Relaxed point defects in InSbS (C2/m)

Each is one defect in a periodic cell, named by the atoms that it adds and removes. Nearby atoms may have rearranged, and its site needn't be the most stable one. Unless it was free, the lattice is the bulk crystal's, which may come from another functional.

One S vacancy (In16S15Sb16), relaxed in r2SCAN+rVV10:
47
Lattice="3.0552 7.9673 -7.2529 3.0552 -7.9673 -7.2529 -9.1798 0 -7.2597" pbc="T T T"
Sb -2.269 -0.008 -18.525
S -4.536 5.963 -15.363
S -4.546 -5.969 -15.345
S -4.384 -2.044 -15.305
S 1.716 0.005 -15.349
In 4.32 0 -15.266
S -4.384 2.035 -15.314
In -1.802 -2.081 -15.24
In -1.802 2.069 -15.239
In 1.81 -1.984 -13.764
In -4.265 -0.002 -13.781
In 1.814 1.997 -13.764
S -1.707 -4.175 -13.732
In -4.277 -4.036 -13.704
S -1.692 -0.005 -13.702
In -4.277 4.031 -13.719
S -1.707 4.17 -13.738
Sb -5.625 -0.001 -11.361
Sb 0.549 -6.013 -11.267
Sb 0.511 -1.988 -11.297
Sb 0.514 2.012 -11.295
Sb 0.555 6.023 -11.269
Sb -5.542 -4.023 -11.211
Sb -5.517 4.005 -11.213
Sb 2.456 -3.969 -10.552
Sb -3.696 -1.945 -10.491
Sb 2.451 0.009 -10.539
Sb -3.679 1.922 -10.48
Sb 2.46 3.987 -10.526
Sb -3.517 -5.906 -10.437
Sb -3.506 5.902 -10.433
S -1.357 -3.972 -8.092
S -1.387 -0.002 -8.082
S -1.366 3.978 -8.085
In 1.239 -3.99 -8.04
In -4.985 -1.664 -7.985
In 1.214 0.003 -8.039
In -4.995 1.658 -7.985
In 1.224 3.989 -8.027
In -7.186 -0.008 -6.555
In -1.244 -1.997 -6.501
S 1.352 -1.991 -6.459
In -1.258 1.993 -6.503
S 1.341 1.991 -6.451
S 1.344 -5.967 -6.435
S 1.34 5.972 -6.428
Sb -0.534 0.008 -3.25

One S vacancy (In16S15Sb16, charge +2), relaxed in r2SCAN+rVV10:
47
Lattice="3.0552 7.9673 -7.2529 3.0552 -7.9673 -7.2529 -9.1798 0 -7.2597" pbc="T T T"
Sb -2.536 0.001 -18.322
In 4.188 0.009 -15.39
S -4.411 -2.032 -15.344
S 1.638 -0.001 -15.318
S -4.39 2.016 -15.348
S -4.39 -6.02 -15.239
In -1.803 -1.948 -15.238
In -1.786 1.913 -15.234
S -4.331 6.015 -15.238
In -4.366 -0.004 -13.811
In -4.307 -3.951 -13.696
S -1.709 -3.995 -13.692
In 1.864 -1.991 -13.728
In 1.85 1.995 -13.729
In -4.283 3.943 -13.707
S -1.683 3.959 -13.682
S -1.759 -0.018 -13.603
Sb 0.579 -5.96 -11.273
Sb -5.63 -0.012 -11.321
Sb 0.555 5.982 -11.278
Sb -5.526 -4.014 -11.192
Sb 0.622 -1.997 -11.237
Sb 0.594 1.992 -11.245
Sb -5.539 4.004 -11.222
Sb -3.568 -1.901 -10.613
Sb -3.585 1.893 -10.603
Sb -3.566 -6 -10.477
Sb 2.542 -4.003 -10.498
Sb 2.523 0.014 -10.468
Sb 2.514 4.008 -10.526
Sb -3.584 5.983 -10.477
In -4.948 2.292 -8.258
In -4.883 -2.312 -8.236
S -1.338 -3.998 -8.084
S -1.389 0.014 -8.058
S -1.333 4.014 -8.094
In 1.254 -3.976 -8.024
In 1.21 0.009 -8.007
In 1.264 3.989 -8.035
S 1.407 -6.017 -6.479
In -1.226 -2.001 -6.499
In -7.974 -0.011 -6.492
In -1.216 2.029 -6.5
S 1.427 6.03 -6.488
S 1.362 -1.993 -6.423
S 1.376 2.013 -6.427
Sb -0.552 -0.004 -3.297

One S vacancy (In16S15Sb16, charge -2), loosely relaxed in r2SCAN+rVV10:
47
Lattice="3.0552 7.9673 -7.2529 3.0552 -7.9673 -7.2529 -9.1798 0 -7.2597" pbc="T T T"
Sb -2.3 -0.014 -18.769
S -4.596 -5.929 -15.537
S -4.457 1.968 -15.35
In -1.91 -2.067 -15.331
S -4.498 -1.973 -15.346
S 1.721 0.039 -15.309
In -1.863 1.919 -15.343
In 4.341 0.092 -15.221
In -4.411 -4.064 -13.866
S -1.708 -0.076 -13.767
In -4.188 3.982 -13.77
S -1.796 -4.023 -13.739
In 1.846 -1.937 -13.722
In -4.298 -0.01 -13.716
In 1.751 2.023 -13.702
S -1.676 3.693 -13.606
Sb 0.568 -6.029 -11.267
Sb -5.602 -4.01 -11.339
Sb 0.511 -1.937 -11.272
Sb -5.585 3.957 -11.337
Sb -5.556 -0.052 -11.243
Sb 0.613 2.005 -11.159
Sb 0.601 5.967 -11.124
Sb -3.641 -2.081 -10.647
Sb -3.618 -5.934 -10.549
Sb -3.62 5.893 -10.529
Sb 2.392 -3.951 -10.442
Sb 2.518 -0.031 -10.438
Sb -3.7 1.987 -10.449
Sb 2.57 4 -10.442
S -1.315 0.183 -8.224
S -1.454 -4.018 -8.081
S -7.116 -1.992 -8.073
In 1.225 -0.012 -7.958
In 1.287 4.018 -7.97
S -1.315 4.051 -8.049
In 1.1 -3.891 -7.948
In -4.947 1.762 -7.897
In -4.435 -1.99 -7.827
In -1.789 -1.848 -6.635
In -6.865 0.109 -6.634
In -1.235 2.032 -6.514
S 1.288 -5.897 -6.375
S 1.055 -1.941 -6.37
S 1.357 2.012 -6.391
S 1.384 6.033 -6.407
Sb -0.519 -0.007 -3.202

One S vacancy (In16S15Sb16, charge +1, atomic moments summing to 0.5 μB), relaxed in r2SCAN+rVV10:
47
Lattice="3.0552 7.9673 -7.2529 3.0552 -7.9673 -7.2529 -9.1798 0 -7.2597" pbc="T T T"
Sb -2.506 0.015 -18.236
In 4.156 -0.004 -15.425
S -4.342 -2.063 -15.309
In -1.742 -2.1 -15.251
S 1.619 -0.011 -15.332
S -4.329 2.056 -15.315
S -4.498 -6.062 -15.234
In -1.732 2.094 -15.236
S -4.486 6.086 -15.232
S -1.654 -4.209 -13.786
In -4.205 -0.001 -13.824
S -1.672 4.212 -13.779
In -4.212 -4.029 -13.698
In 1.832 -1.998 -13.737
S -1.647 -0.009 -13.726
In 1.813 1.991 -13.749
In -4.23 4.035 -13.714
Sb -5.591 -0.013 -11.404
Sb 0.594 -5.984 -11.308
Sb 0.562 2.002 -11.259
Sb -5.557 4.008 -11.252
Sb 0.574 5.974 -11.31
Sb -5.513 -4.009 -11.222
Sb 0.586 -2.009 -11.244
Sb -3.542 -5.962 -10.488
Sb 2.526 -4.005 -10.515
Sb -3.684 -1.935 -10.508
Sb 2.496 0.009 -10.509
Sb -3.712 1.948 -10.52
Sb 2.517 3.991 -10.538
Sb -3.579 5.955 -10.511
S -1.315 -4.005 -8.104
S -1.341 0.006 -8.091
S -1.313 4.011 -8.106
In 1.274 -4.002 -8.024
In 1.257 -0.002 -8.012
In -4.962 1.57 -7.959
In 1.278 3.996 -8.04
In -4.953 -1.556 -7.944
S 1.365 -6.048 -6.49
In -1.219 -2.007 -6.535
In -1.209 2.016 -6.534
S 1.38 6.038 -6.495
S 1.376 -2.011 -6.443
In -8.131 0.012 -6.445
S 1.383 2.01 -6.45
Sb -0.537 -0.017 -3.301

One S vacancy (In32S31Sb32, charge -1, atomic moments summing to 0.5 μB), relaxed in r2SCAN+rVV10:
95
Lattice="-12.235 -7.9673 -0.0069 12.235 -7.9673 0.0069 -6.1104 0 14.5057" pbc="T T T"
In -10.008 -7.922 0.626
In 1.763 -12.045 0.687
In -4.464 -9.916 0.677
In 1.818 -8.025 0.742
In -4.305 -5.943 0.731
In 1.905 -3.983 0.726
S 4.354 -12.054 0.809
S -1.821 -9.938 0.831
In 7.965 -9.93 0.767
S 4.407 -8.086 0.813
S -1.711 -5.962 0.832
In 7.913 -5.975 0.763
S -1.676 -1.974 0.846
S -1.739 -13.911 0.854
S 4.45 -4.174 0.901
Sb -11.466 -7.996 3.044
Sb 0.573 -12 3.218
Sb 6.698 -9.96 3.249
Sb -5.584 -9.948 3.245
Sb 0.541 -8.008 3.219
Sb -5.556 -5.995 3.224
Sb 0.59 -4.004 3.194
Sb 6.669 -6.005 3.256
Sb -3.65 -11.948 3.974
Sb -9.681 -10.033 3.994
Sb 2.479 -9.994 3.974
Sb -3.623 -7.983 3.986
Sb 8.636 -7.971 4.017
Sb -9.678 -5.963 3.986
Sb 2.485 -6.022 3.964
Sb -3.623 -4.003 3.993
S -1.361 -14.001 6.411
S -7.479 -11.956 6.435
In -11.017 -10.002 6.44
S -1.377 -10.03 6.441
S -7.481 -7.963 6.427
In -11.009 -6.036 6.433
S -1.372 -6.035 6.427
In 1.22 -6.023 6.447
S -7.473 -3.979 6.439
S -1.369 -2.041 6.438
In -4.885 -11.948 6.472
In 1.216 -10.023 6.459
In -4.887 -7.964 6.469
S 4.769 -7.963 6.45
In 7.363 -7.964 6.495
In -4.878 -3.988 6.486
In -1.237 -12.035 8.035
S 1.358 -12.011 8.045
In -7.358 -9.958 8.018
In 4.886 -9.954 8.038
In -13.463 -8.013 8.032
S -10.871 -8.013 8.035
In -1.233 -8.027 8.013
S 1.362 -8.018 8.037
In -7.357 -5.975 8.024
In 4.889 -5.97 8.041
In -1.235 -4.036 8.035
S 1.363 -4.036 8.035
S -4.75 -13.935 8.067
S -4.76 -9.958 8.055
S -4.761 -5.983 8.067
S -4.752 -1.997 8.068
Sb -2.531 -12.028 10.514
Sb 3.626 -9.954 10.525
Sb -8.628 -9.949 10.494
Sb -14.731 -8.053 10.514
Sb -2.499 -8.027 10.495
Sb -8.606 -5.972 10.518
Sb 3.634 -5.978 10.528
Sb -2.483 -4.047 10.53
Sb -12.774 -10.03 11.187
Sb -6.689 -11.935 11.289
Sb -0.59 -10.035 11.255
Sb -6.677 -7.974 11.261
Sb 5.573 -7.968 11.281
Sb -0.556 -6.052 11.266
Sb -12.865 -6.036 11.345
Sb -6.666 -3.976 11.268
S -4.6 -13.903 13.537
S -10.518 -7.903 13.618
S -10.563 -11.965 13.66
In -1.852 -10.082 13.736
S -4.447 -10 13.66
S 1.738 -7.963 13.678
S -4.401 -6.021 13.681
S -10.51 -3.947 13.675
S -4.208 -2.017 13.658
In -7.97 -11.926 13.762
In -7.933 -7.96 13.752
In 4.357 -7.932 13.788
In -1.804 -6.066 13.759
In -7.908 -3.959 13.762
In -13.75 -9.89 13.936
In -14.151 -6.266 13.874
